Relaxed structures from a DFT study of these cases:
- a 2-atom Ni cluster on bare GaAs(110)
- a single Ni adatom on bare GaAs(110)
- a 3-atom Ni cluster on bare GaAs(110)

They can include metastable forms and reference structures, such as a clean host or a free molecule. Learned potentials proposed many of the starting structures, and made any amorphous part.

A slab (As30Ga30Ni), relaxed in r2SCAN+rVV10 with the first 24 atoms held:
61
Lattice="11.9803 0 0 0 11.2952 0 0 0 27" pbc="T T F"
As 1.997 1.584 2
As 5.99 1.584 2
As 9.984 1.584 2
As 1.997 7.231 2
As 5.99 7.231 2
As 9.984 7.231 2
Ga 0 0.396 2.671
Ga 3.993 0.396 2.671
Ga 7.987 0.396 2.671
Ga 0 6.044 2.671
Ga 3.993 6.044 2.671
Ga 7.987 6.044 2.671
Ga 1.997 2.787 4.159
Ga 5.99 2.787 4.159
Ga 9.984 2.787 4.159
As 0 4.21 4.238
As 3.993 4.21 4.238
As 7.987 4.21 4.238
Ga 1.997 8.434 4.159
Ga 5.99 8.434 4.159
Ga 9.984 8.434 4.159
As 0 9.858 4.238
As 3.993 9.858 4.238
As 7.987 9.858 4.238
Ga 0.002 0.003 6.234
Ga 4.004 0 6.232
Ga 7.981 -0.001 6.233
As 2.004 1.427 6.229
As 5.992 1.447 6.241
As 9.982 1.426 6.229
Ga 4.001 5.626 6.249
Ga 7.991 5.623 6.25
Ga 0.005 5.706 6.161
As 2.027 7.086 6.23
As 9.964 7.085 6.23
As 5.997 7.079 6.251
As 11.976 4.378 8.202
As 0 9.802 8.173
As 3.987 9.89 8.241
As 7.993 9.895 8.245
Ga 1.971 2.782 8.289
Ga 5.99 2.804 8.323
Ga 10.006 2.779 8.29
As 3.972 4.2 8.265
As 8.009 4.198 8.265
Ga 2.015 8.429 8.308
Ga 9.963 8.431 8.308
Ga 5.99 8.464 8.32
Ni 11.979 2.558 9.583
Ga 3.962 0.472 9.783
Ga 8.014 0.476 9.787
Ga 3.976 6.059 9.813
Ga 7.992 6.059 9.811
Ga 11.972 6.146 9.842
Ga 11.974 0.176 9.876
As 5.987 1.618 10.479
As 5.986 7.238 10.464
As 2.016 7.292 10.503
As 9.952 7.294 10.503
As 1.906 1.486 10.618
As 10.069 1.488 10.629

A slab (As30Ga30Ni), relaxed in r2SCAN+rVV10 with the first 24 atoms held:
61
Lattice="11.9803 0 0 0 11.2952 0 0 0 27" pbc="T T F"
As 1.997 1.584 2
As 5.99 1.584 2
As 9.984 1.584 2
As 1.997 7.231 2
As 5.99 7.231 2
As 9.984 7.231 2
Ga 0 0.396 2.671
Ga 3.993 0.396 2.671
Ga 7.987 0.396 2.671
Ga 0 6.044 2.671
Ga 3.993 6.044 2.671
Ga 7.987 6.044 2.671
Ga 1.997 2.787 4.159
Ga 5.99 2.787 4.159
Ga 9.984 2.787 4.159
As 0 4.21 4.238
As 3.993 4.21 4.238
As 7.987 4.21 4.238
Ga 1.997 8.434 4.159
Ga 5.99 8.434 4.159
Ga 9.984 8.434 4.159
As 0 9.858 4.238
As 3.993 9.858 4.238
As 7.987 9.858 4.238
Ga 3.996 0 6.233
As 1.998 1.436 6.242
As 5.994 1.431 6.237
As 9.989 1.425 6.23
Ga 3.997 5.637 6.238
Ga -0.001 5.653 6.22
Ga 7.993 5.651 6.221
As 2.003 7.077 6.233
As 5.992 7.077 6.234
As 9.986 7.081 6.233
Ga 0.007 11.288 6.237
Ga 7.989 11.289 6.236
As 0.002 4.214 8.195
As 3.995 4.195 8.234
As 7.978 4.208 8.194
As 11.972 9.85 8.23
As 3.995 9.856 8.23
As 7.996 9.852 8.232
Ga 9.981 2.734 8.316
Ga 1.99 2.765 8.334
Ga 5.993 2.757 8.335
Ga 1.993 8.437 8.3
Ga 5.995 8.435 8.303
Ga 9.983 8.402 8.323
Ni 9.978 5.064 9.386
Ga 3.989 0.389 9.807
Ga 7.983 0.38 9.813
Ga 11.974 0.381 9.809
Ga 3.991 6.031 9.792
Ga 0.071 6.03 9.891
Ga 7.907 6.019 9.898
As 1.99 1.57 10.486
As 5.988 1.568 10.493
As 9.98 1.564 10.494
As 9.979 7.234 10.514
As 2.027 7.257 10.484
As 5.958 7.256 10.487

A slab (As30Ga30Ni), relaxed in r2SCAN+rVV10 with the first 24 atoms held:
61
Lattice="11.9803 0 0 0 11.2952 0 0 0 27" pbc="T T F"
As 1.997 1.584 2
As 5.99 1.584 2
As 9.984 1.584 2
As 1.997 7.231 2
As 5.99 7.231 2
As 9.984 7.231 2
Ga 0 0.396 2.671
Ga 3.993 0.396 2.671
Ga 7.987 0.396 2.671
Ga 0 6.044 2.671
Ga 3.993 6.044 2.671
Ga 7.987 6.044 2.671
Ga 1.997 2.787 4.159
Ga 5.99 2.787 4.159
Ga 9.984 2.787 4.159
As 0 4.21 4.238
As 3.993 4.21 4.238
As 7.987 4.21 4.238
Ga 1.997 8.434 4.159
Ga 5.99 8.434 4.159
Ga 9.984 8.434 4.159
As 0 9.858 4.238
As 3.993 9.858 4.238
As 7.987 9.858 4.238
Ga 0.002 0.006 6.219
Ga 3.989 0.006 6.22
As 1.996 1.435 6.233
As 5.991 1.43 6.234
As 9.979 1.43 6.234
Ga 3.994 5.64 6.237
Ga 7.986 5.648 6.233
Ga 11.976 5.64 6.237
As 1.995 7.071 6.229
As 5.987 7.08 6.239
As 9.984 7.082 6.241
Ga 7.985 11.285 6.238
As 0.009 4.203 8.232
As 3.985 4.204 8.232
As 7.986 4.21 8.23
As 7.986 9.844 8.234
As 3.998 9.86 8.194
As 11.977 9.861 8.194
Ga 1.997 2.755 8.325
Ga 5.986 2.789 8.302
Ga 9.988 2.79 8.301
Ga 1.998 8.383 8.314
Ga 5.984 8.409 8.334
Ga 9.99 8.412 8.333
Ni 1.998 10.707 9.392
Ga 7.988 0.385 9.791
Ga 0.003 6.03 9.809
Ga 3.994 6.03 9.811
Ga 7.988 6.038 9.806
Ga 4.07 0.375 9.897
Ga 11.907 0.378 9.895
As 1.999 1.585 10.516
As 6.022 1.609 10.486
As 9.953 1.609 10.484
As 1.998 7.215 10.493
As 5.989 7.218 10.491
As 9.988 7.22 10.488

A slab (As30Ga30Ni), relaxed in PBEsol with the first 24 atoms held:
61
Lattice="11.9803 0 0 0 11.2952 0 0 0 27" pbc="T T F"
As 1.997 1.584 2
As 5.99 1.584 2
As 9.984 1.584 2
As 1.997 7.231 2
As 5.99 7.231 2
As 9.984 7.231 2
Ga 0 0.396 2.671
Ga 3.993 0.396 2.671
Ga 7.987 0.396 2.671
Ga 0 6.044 2.671
Ga 3.993 6.044 2.671
Ga 7.987 6.044 2.671
Ga 1.997 2.787 4.159
Ga 5.99 2.787 4.159
Ga 9.984 2.787 4.159
As 0 4.21 4.238
As 3.993 4.21 4.238
As 7.987 4.21 4.238
Ga 1.997 8.434 4.159
Ga 5.99 8.434 4.159
Ga 9.984 8.434 4.159
As 0 9.858 4.238
As 3.993 9.858 4.238
As 7.987 9.858 4.238
Ga 0.003 0.011 6.221
Ga 3.989 0.011 6.221
As 1.996 1.442 6.239
As 5.993 1.435 6.238
As 9.98 1.436 6.239
Ga 3.995 5.642 6.24
Ga 11.977 5.642 6.241
Ga 7.986 5.652 6.235
As 1.996 7.076 6.233
As 5.987 7.086 6.244
As 9.986 7.086 6.245
Ga 7.986 11.288 6.241
As 0.011 4.205 8.24
As 3.982 4.205 8.24
As 7.987 4.212 8.235
As 7.987 9.843 8.238
As 3.996 9.861 8.197
As 11.978 9.861 8.196
Ga 1.997 2.747 8.342
Ga 5.985 2.788 8.312
Ga 9.988 2.789 8.311
Ga 1.997 8.38 8.325
Ga 5.984 8.405 8.346
Ga 9.99 8.406 8.345
Ni 1.997 10.73 9.379
Ga 7.987 0.399 9.783
Ga 0.004 6.046 9.807
Ga 3.991 6.046 9.808
Ga 7.987 6.051 9.803
Ga 4.074 0.39 9.886
Ga 11.901 0.39 9.886
As 1.997 1.584 10.541
As 6.023 1.624 10.504
As 9.951 1.624 10.504
As 1.997 7.234 10.514
As 5.988 7.23 10.511
As 9.987 7.23 10.511

A slab (As30Ga30Ni), relaxed in rev-vdW-DF2 with the first 24 atoms held:
61
Lattice="11.9803 0 0 0 11.2952 0 0 0 27" pbc="T T F"
As 1.997 1.584 2
As 5.99 1.584 2
As 9.984 1.584 2
As 1.997 7.231 2
As 5.99 7.231 2
As 9.984 7.231 2
Ga 0 0.396 2.671
Ga 3.993 0.396 2.671
Ga 7.987 0.396 2.671
Ga 0 6.044 2.671
Ga 3.993 6.044 2.671
Ga 7.987 6.044 2.671
Ga 1.997 2.787 4.159
Ga 5.99 2.787 4.159
Ga 9.984 2.787 4.159
As 0 4.21 4.238
As 3.993 4.21 4.238
As 7.987 4.21 4.238
Ga 1.997 8.434 4.159
Ga 5.99 8.434 4.159
Ga 9.984 8.434 4.159
As 0 9.858 4.238
As 3.993 9.858 4.238
As 7.987 9.858 4.238
Ga 0.007 -0.001 6.26
Ga 3.987 -0.001 6.26
As 5.992 1.441 6.28
As 9.982 1.442 6.28
As 1.997 1.452 6.282
Ga 3.996 5.63 6.279
Ga 7.987 5.644 6.273
Ga 11.978 5.63 6.279
As 1.997 7.081 6.272
As 5.986 7.094 6.287
As 9.988 7.094 6.286
Ga 7.987 11.277 6.279
As 0.014 4.211 8.314
As 3.979 4.211 8.314
As 7.987 4.222 8.307
As 0.001 9.874 8.277
As 3.992 9.874 8.277
As 7.987 9.85 8.312
Ga 1.997 2.725 8.436
Ga 5.985 2.776 8.396
Ga 9.989 2.776 8.396
Ga 1.997 8.366 8.406
Ga 5.98 8.394 8.433
Ga 9.994 8.394 8.433
Ni 1.997 10.74 9.523
Ga 7.987 0.381 9.928
Ga 7.987 6.034 9.948
Ga 0.002 6.026 9.953
Ga 3.991 6.026 9.953
Ga 4.085 0.371 10.055
Ga 11.888 0.371 10.055
As 6.029 1.65 10.645
As 9.944 1.65 10.645
As 1.996 7.255 10.647
As 1.996 1.609 10.692
As 5.987 7.249 10.651
As 9.987 7.249 10.651

A slab (As30Ga30Ni2), relaxed in r2SCAN+rVV10 with the first 24 atoms held:
62
Lattice="11.9803 0 0 0 11.2952 0 0 0 27" pbc="T T F"
As 1.997 1.584 2
As 5.99 1.584 2
As 9.984 1.584 2
As 1.997 7.231 2
As 5.99 7.231 2
As 9.984 7.231 2
Ga 0 0.396 2.671
Ga 3.993 0.396 2.671
Ga 7.987 0.396 2.671
Ga 0 6.044 2.671
Ga 3.993 6.044 2.671
Ga 7.987 6.044 2.671
Ga 1.997 2.787 4.159
Ga 5.99 2.787 4.159
Ga 9.984 2.787 4.159
As 0 4.21 4.238
As 3.993 4.21 4.238
As 7.987 4.21 4.238
Ga 1.997 8.434 4.159
Ga 5.99 8.434 4.159
Ga 9.984 8.434 4.159
As 0 9.858 4.238
As 3.993 9.858 4.238
As 7.987 9.858 4.238
Ga 4.01 5.717 6.148
As 1.989 1.421 6.24
As 5.984 1.413 6.222
As 9.979 1.442 6.245
Ga 7.99 5.644 6.227
As 1.978 7.089 6.235
As 6.018 7.097 6.235
Ga 3.982 11.283 6.241
Ga 7.992 11.285 6.239
Ga 11.966 11.29 6.236
Ga 0.006 5.622 6.255
As 9.99 7.081 6.255
As 7.983 4.2 8.209
As 3.889 4.417 8.189
As 3.993 9.81 8.199
Ga 2.03 2.723 8.331
Ga 6.017 2.723 8.291
Ga 9.997 2.787 8.339
As 0.036 4.185 8.265
Ga 1.975 8.434 8.319
Ga 5.994 8.399 8.338
Ga 9.964 8.455 8.333
As 7.961 9.884 8.256
As 11.973 9.886 8.253
Ni 5.892 4.985 9.444
Ni 4.123 2.641 9.605
Ga 0.017 0.457 9.811
Ga 7.956 0.471 9.792
Ga 11.969 6.041 9.815
Ga 3.998 0.22 9.876
Ga 8.01 5.98 9.911
Ga 3.874 6.105 9.966
As 9.977 1.618 10.501
As 5.989 7.235 10.534
As 9.97 7.228 10.489
As 1.906 7.329 10.541
As 2.078 1.517 10.604
As 5.918 1.474 10.679

A slab (As30Ga30Ni2), relaxed in r2SCAN+rVV10 with the first 24 atoms held:
62
Lattice="11.9803 0 0 0 11.2952 0 0 0 27" pbc="T T F"
As 1.997 1.584 2
As 5.99 1.584 2
As 9.984 1.584 2
As 1.997 7.231 2
As 5.99 7.231 2
As 9.984 7.231 2
Ga 0 0.396 2.671
Ga 3.993 0.396 2.671
Ga 7.987 0.396 2.671
Ga 0 6.044 2.671
Ga 3.993 6.044 2.671
Ga 7.987 6.044 2.671
Ga 1.997 2.787 4.159
Ga 5.99 2.787 4.159
Ga 9.984 2.787 4.159
As 0 4.21 4.238
As 3.993 4.21 4.238
As 7.987 4.21 4.238
Ga 1.997 8.434 4.159
Ga 5.99 8.434 4.159
Ga 9.984 8.434 4.159
As 0 9.858 4.238
As 3.993 9.858 4.238
As 7.987 9.858 4.238
As 9.99 6.972 6.138
Ga 0.008 0.031 6.22
Ga 3.997 0.029 6.231
Ga 7.98 0.035 6.217
As 9.985 1.453 6.235
As 2.02 7.069 6.235
As 5.98 7.066 6.238
As 1.994 1.47 6.257
As 5.997 1.474 6.258
Ga 0.048 5.611 6.252
Ga 4 5.611 6.256
Ga 7.952 5.61 6.253
Ga 9.979 8.345 8.087
As 7.986 9.831 8.148
As 11.977 9.821 8.149
As 3.994 9.87 8.204
As 3.992 4.2 8.286
As 0.024 4.316 8.348
As 7.965 4.315 8.345
Ga 2.015 8.428 8.302
Ga 5.973 8.428 8.306
Ni 9.986 0.73 8.445
Ga 1.971 2.775 8.385
Ga 6.013 2.779 8.386
Ga 9.985 2.98 8.475
Ga 3.993 0.375 9.813
Ga 3.988 6.062 9.832
Ni 9.979 10.032 9.776
Ga 0.012 6.233 9.857
Ga 7.968 6.229 9.855
Ga 0 0.2 9.953
Ga 7.987 0.203 9.958
As 9.979 7.495 10.435
As 1.97 1.504 10.502
As 6.016 1.508 10.502
As 2.046 7.335 10.517
As 5.936 7.328 10.516
As 9.988 1.374 10.734

A slab (As30Ga30Ni2), relaxed in PBEsol with the first 24 atoms held:
62
Lattice="11.9803 0 0 0 11.2952 0 0 0 27" pbc="T T F"
As 1.997 1.584 2
As 5.99 1.584 2
As 9.984 1.584 2
As 1.997 7.231 2
As 5.99 7.231 2
As 9.984 7.231 2
Ga 0 0.396 2.671
Ga 3.993 0.396 2.671
Ga 7.987 0.396 2.671
Ga 0 6.044 2.671
Ga 3.993 6.044 2.671
Ga 7.987 6.044 2.671
Ga 1.997 2.787 4.159
Ga 5.99 2.787 4.159
Ga 9.984 2.787 4.159
As 0 4.21 4.238
As 3.993 4.21 4.238
As 7.987 4.21 4.238
Ga 1.997 8.434 4.159
Ga 5.99 8.434 4.159
Ga 9.984 8.434 4.159
As 0 9.858 4.238
As 3.993 9.858 4.238
As 7.987 9.858 4.238
Ga 4.016 5.729 6.142
As 1.988 1.419 6.24
As 5.983 1.42 6.228
Ga 7.995 5.651 6.227
As 1.98 7.095 6.241
As 6.026 7.107 6.244
Ga 3.985 11.284 6.245
Ga 7.989 11.287 6.245
Ga 11.962 11.293 6.24
As 9.975 1.449 6.253
Ga 0.009 5.625 6.258
As 9.996 7.092 6.262
As 7.978 4.2 8.209
As 3.884 4.416 8.184
As 3.999 9.803 8.204
Ga 2.026 2.706 8.343
Ga 6.013 2.721 8.306
Ga 9.997 2.79 8.349
As 0.043 4.186 8.268
Ga 1.972 8.434 8.329
Ga 9.964 8.466 8.343
As 7.954 9.891 8.271
As 11.977 9.898 8.267
Ga 5.998 8.382 8.368
Ni 5.885 5.021 9.406
Ni 4.104 2.658 9.624
Ga 0.026 0.492 9.809
Ga 7.947 0.509 9.783
Ga 11.966 6.056 9.803
Ga 3.999 0.221 9.879
Ga 8.014 5.993 9.891
Ga 3.854 6.111 9.959
As 9.976 1.641 10.518
As 9.967 7.243 10.504
As 2.099 1.535 10.635
As 5.983 7.212 10.568
As 1.898 7.345 10.562
As 5.899 1.51 10.689

A slab (As30Ga30Ni2), relaxed in rev-vdW-DF2 with the first 24 atoms held:
62
Lattice="11.9803 0 0 0 11.2952 0 0 0 27" pbc="T T F"
As 1.997 1.584 2
As 5.99 1.584 2
As 9.984 1.584 2
As 1.997 7.231 2
As 5.99 7.231 2
As 9.984 7.231 2
Ga 0 0.396 2.671
Ga 3.993 0.396 2.671
Ga 7.987 0.396 2.671
Ga 0 6.044 2.671
Ga 3.993 6.044 2.671
Ga 7.987 6.044 2.671
Ga 1.997 2.787 4.159
Ga 5.99 2.787 4.159
Ga 9.984 2.787 4.159
As 0 4.21 4.238
As 3.993 4.21 4.238
As 7.987 4.21 4.238
Ga 1.997 8.434 4.159
Ga 5.99 8.434 4.159
Ga 9.984 8.434 4.159
As 0 9.858 4.238
As 3.993 9.858 4.238
As 7.987 9.858 4.238
Ga 4.021 5.716 6.182
As 1.991 1.43 6.283
As 5.979 1.422 6.263
As 9.976 1.456 6.293
Ga 0.01 5.614 6.297
Ga 7.991 5.638 6.267
As 1.982 7.102 6.284
As 6.026 7.12 6.287
As 9.995 7.093 6.302
Ga 3.981 11.268 6.288
Ga 7.991 11.275 6.284
Ga 11.964 11.283 6.279
As 0.04 4.191 8.344
As 7.976 4.213 8.289
As 3.88 4.441 8.273
As 3.997 9.819 8.293
As 7.954 9.89 8.338
As 11.974 9.897 8.335
Ga 2.03 2.7 8.428
Ga 6.012 2.712 8.374
Ga 9.993 2.775 8.436
Ga 1.975 8.419 8.419
Ga 9.961 8.443 8.429
Ga 5.992 8.369 8.457
Ni 5.881 5.008 9.579
Ni 4.122 2.656 9.723
Ga 0.02 0.463 9.949
Ga 7.949 0.479 9.924
Ga 3.999 0.197 10.049
Ga 11.964 6.035 9.954
Ga 8.015 5.964 10.073
Ga 3.848 6.095 10.135
As 9.967 7.261 10.649
As 9.975 1.654 10.655
As 5.982 7.253 10.712
As 1.889 7.368 10.704
As 2.091 1.55 10.779
As 5.908 1.513 10.852

A slab (As30Ga30Ni3, net moment 2 μB), relaxed in r2SCAN+rVV10 with the first 24 atoms held:
63
Lattice="11.9803 0 0 0 11.2952 0 0 0 27" pbc="T T F"
As 1.997 1.584 2
As 5.99 1.584 2
As 9.984 1.584 2
As 1.997 7.231 2
As 5.99 7.231 2
As 9.984 7.231 2
Ga 0 0.396 2.671
Ga 3.993 0.396 2.671
Ga 7.987 0.396 2.671
Ga 0 6.044 2.671
Ga 3.993 6.044 2.671
Ga 7.987 6.044 2.671
Ga 1.997 2.787 4.159
Ga 5.99 2.787 4.159
Ga 9.984 2.787 4.159
As 0 4.21 4.238
As 3.993 4.21 4.238
As 7.987 4.21 4.238
Ga 1.997 8.434 4.159
Ga 5.99 8.434 4.159
Ga 9.984 8.434 4.159
As 0 9.858 4.238
As 3.993 9.858 4.238
As 7.987 9.858 4.238
As 1.984 1.41 6.226
As 5.993 1.423 6.244
As 9.995 1.418 6.234
Ga 3.991 5.652 6.222
Ga 7.988 5.654 6.217
Ga 11.976 5.666 6.214
As 2 7.08 6.222
As 5.989 7.083 6.238
As 9.977 7.083 6.228
Ga 3.999 11.283 6.243
Ga 7.988 11.275 6.25
Ga 11.975 11.254 6.255
As 4.03 4.193 8.197
As 7.948 4.193 8.182
As 3.97 9.841 8.232
As 8.023 9.833 8.242
As 11.976 9.801 8.238
Ga 1.964 2.699 8.307
Ga 10.004 2.692 8.329
As 11.971 4.364 8.278
Ga 1.989 8.358 8.337
Ga 5.995 8.458 8.3
Ga 5.994 2.702 8.367
Ga 9.997 8.33 8.37
Ni 9.886 4.924 9.33
Ni 2.09 4.915 9.368
Ga 11.965 0.319 9.818
Ga 4.013 0.36 9.818
Ga 7.989 0.361 9.821
Ga 4.095 6.036 9.906
Ga 7.896 6.02 9.905
Ni 0.014 5.963 9.957
As 1.98 1.519 10.492
As 5.996 1.546 10.533
As 9.995 1.534 10.519
As 1.95 7.117 10.455
As 10.057 7.06 10.484
As 6.001 7.317 10.522
Ga 0.504 4.245 11.445

A slab (As30Ga30Ni3, net moment 2 μB), relaxed in r2SCAN+rVV10 with the first 24 atoms held:
63
Lattice="11.9803 0 0 0 11.2952 0 0 0 27" pbc="T T F"
As 1.997 1.584 2
As 5.99 1.584 2
As 9.984 1.584 2
As 1.997 7.231 2
As 5.99 7.231 2
As 9.984 7.231 2
Ga 0 0.396 2.671
Ga 3.993 0.396 2.671
Ga 7.987 0.396 2.671
Ga 0 6.044 2.671
Ga 3.993 6.044 2.671
Ga 7.987 6.044 2.671
Ga 1.997 2.787 4.159
Ga 5.99 2.787 4.159
Ga 9.984 2.787 4.159
As 0 4.21 4.238
As 3.993 4.21 4.238
As 7.987 4.21 4.238
Ga 1.997 8.434 4.159
Ga 5.99 8.434 4.159
Ga 9.984 8.434 4.159
As 0 9.858 4.238
As 3.993 9.858 4.238
As 7.987 9.858 4.238
As 2 1.422 6.244
As 6.006 1.411 6.229
As 9.976 1.413 6.23
Ga 0.002 5.655 6.218
Ga 3.997 5.653 6.219
Ga 7.989 5.673 6.208
As 1.999 7.086 6.238
As 5.987 7.084 6.226
As 9.993 7.083 6.225
Ga 0.007 11.278 6.248
Ga 3.996 11.277 6.247
Ga 7.992 11.252 6.257
As 0.036 4.195 8.186
As 3.956 4.19 8.185
As 4.025 9.833 8.239
As 7.987 9.8 8.242
As 11.951 9.844 8.243
Ga 6.015 2.692 8.319
Ga 9.95 2.698 8.312
As 7.982 4.366 8.268
Ga 1.998 8.459 8.302
Ga 1.994 2.703 8.365
Ga 6.003 8.338 8.361
Ga 9.976 8.346 8.353
Ni 5.896 4.913 9.347
Ni 10.071 4.916 9.336
Ga 7.98 0.32 9.82
Ga 0.001 0.372 9.821
Ga 3.982 0.362 9.818
Ga 0.094 6.026 9.897
Ga 3.895 6.015 9.906
Ni 7.983 5.973 9.945
As 6.001 1.53 10.51
As 9.958 1.54 10.504
As 1.993 1.55 10.532
As 6.045 7.078 10.477
As 9.924 7.079 10.466
As 1.997 7.312 10.519
Ga 7.999 4.219 11.438

A slab (As30Ga30Ni3), relaxed in PBEsol with the first 24 atoms held:
63
Lattice="11.9803 0 0 0 11.2952 0 0 0 27" pbc="T T F"
As 1.997 1.584 2
As 5.99 1.584 2
As 9.984 1.584 2
As 1.997 7.231 2
As 5.99 7.231 2
As 9.984 7.231 2
Ga 0 0.396 2.671
Ga 3.993 0.396 2.671
Ga 7.987 0.396 2.671
Ga 0 6.044 2.671
Ga 3.993 6.044 2.671
Ga 7.987 6.044 2.671
Ga 1.997 2.787 4.159
Ga 5.99 2.787 4.159
Ga 9.984 2.787 4.159
As 0 4.21 4.238
As 3.993 4.21 4.238
As 7.987 4.21 4.238
Ga 1.997 8.434 4.159
Ga 5.99 8.434 4.159
Ga 9.984 8.434 4.159
As 0 9.858 4.238
As 3.993 9.858 4.238
As 7.987 9.858 4.238
As 1.987 1.426 6.24
As 5.991 1.411 6.241
As 9.994 1.43 6.244
Ga 3.986 5.665 6.217
Ga 7.993 5.668 6.211
Ga 11.979 5.688 6.196
As 2.001 7.1 6.241
As 5.99 7.095 6.247
As 9.979 7.102 6.243
Ga -0.001 11.265 6.259
Ga 3.987 11.279 6.25
Ga 7.995 11.278 6.252
As 4.021 4.21 8.195
As 7.949 4.212 8.183
Ga 1.945 2.716 8.335
Ga 10.021 2.714 8.343
As 11.977 4.402 8.272
Ga 5.993 8.479 8.308
As -0.001 9.814 8.253
As 3.95 9.84 8.255
As 8.036 9.841 8.258
Ga 5.987 2.675 8.365
Ga 1.974 8.332 8.4
Ga 10.009 8.325 8.409
Ni 2.083 5.023 9.34
Ni 9.891 5.02 9.324
Ga -0.001 0.358 9.814
Ga 3.996 0.395 9.815
Ga 7.993 0.4 9.817
Ga 4.12 6.014 9.889
Ga 7.856 6.005 9.886
Ni 11.976 6.029 9.937
As 1.973 1.577 10.533
As 10.01 1.58 10.541
As 5.992 7.347 10.546
As 5.992 1.57 10.555
As 1.879 7.11 10.553
As 10.094 7.095 10.559
Ga 0.112 4.141 11.302

A slab (As30Ga30Ni3), relaxed in rev-vdW-DF2 with the first 24 atoms held:
63
Lattice="11.9803 0 0 0 11.2952 0 0 0 27" pbc="T T F"
As 1.997 1.584 2
As 5.99 1.584 2
As 9.984 1.584 2
As 1.997 7.231 2
As 5.99 7.231 2
As 9.984 7.231 2
Ga 0 0.396 2.671
Ga 3.993 0.396 2.671
Ga 7.987 0.396 2.671
Ga 0 6.044 2.671
Ga 3.993 6.044 2.671
Ga 7.987 6.044 2.671
Ga 1.997 2.787 4.159
Ga 5.99 2.787 4.159
Ga 9.984 2.787 4.159
As 0 4.21 4.238
As 3.993 4.21 4.238
As 7.987 4.21 4.238
Ga 1.997 8.434 4.159
Ga 5.99 8.434 4.159
Ga 9.984 8.434 4.159
As 0 9.858 4.238
As 3.993 9.858 4.238
As 7.987 9.858 4.238
As 1.984 1.441 6.283
As 5.991 1.427 6.285
As 9.996 1.449 6.29
Ga 3.981 5.65 6.256
Ga 7.998 5.652 6.252
Ga 11.978 5.652 6.257
As 1.995 7.099 6.278
As 5.989 7.092 6.285
As 9.984 7.102 6.281
Ga 3.987 11.277 6.285
Ga 7.997 11.276 6.288
Ga 11.978 11.264 6.29
As 4.013 4.216 8.273
As 7.956 4.215 8.261
As 3.953 9.845 8.314
As 8.034 9.844 8.319
As 11.978 9.823 8.308
Ga 1.943 2.706 8.432
Ga 10.022 2.707 8.447
As 11.978 4.41 8.392
Ga 5.992 8.461 8.382
Ga 5.986 2.666 8.458
Ga 1.972 8.324 8.469
Ga 10.011 8.313 8.483
Ni 2.091 5.061 9.502
Ni 9.878 5.067 9.476
Ga 11.978 0.323 9.953
Ga 3.997 0.359 9.953
Ga 7.987 0.362 9.955
Ga 4.133 5.992 10.067
Ga 7.837 5.983 10.06
Ni 11.976 6.079 10.078
As 1.979 1.571 10.666
As 5.991 1.575 10.692
As 10.002 1.57 10.678
As 1.885 7.189 10.69
As 10.089 7.168 10.702
As 5.99 7.385 10.69
Ga 0.157 4.265 11.562
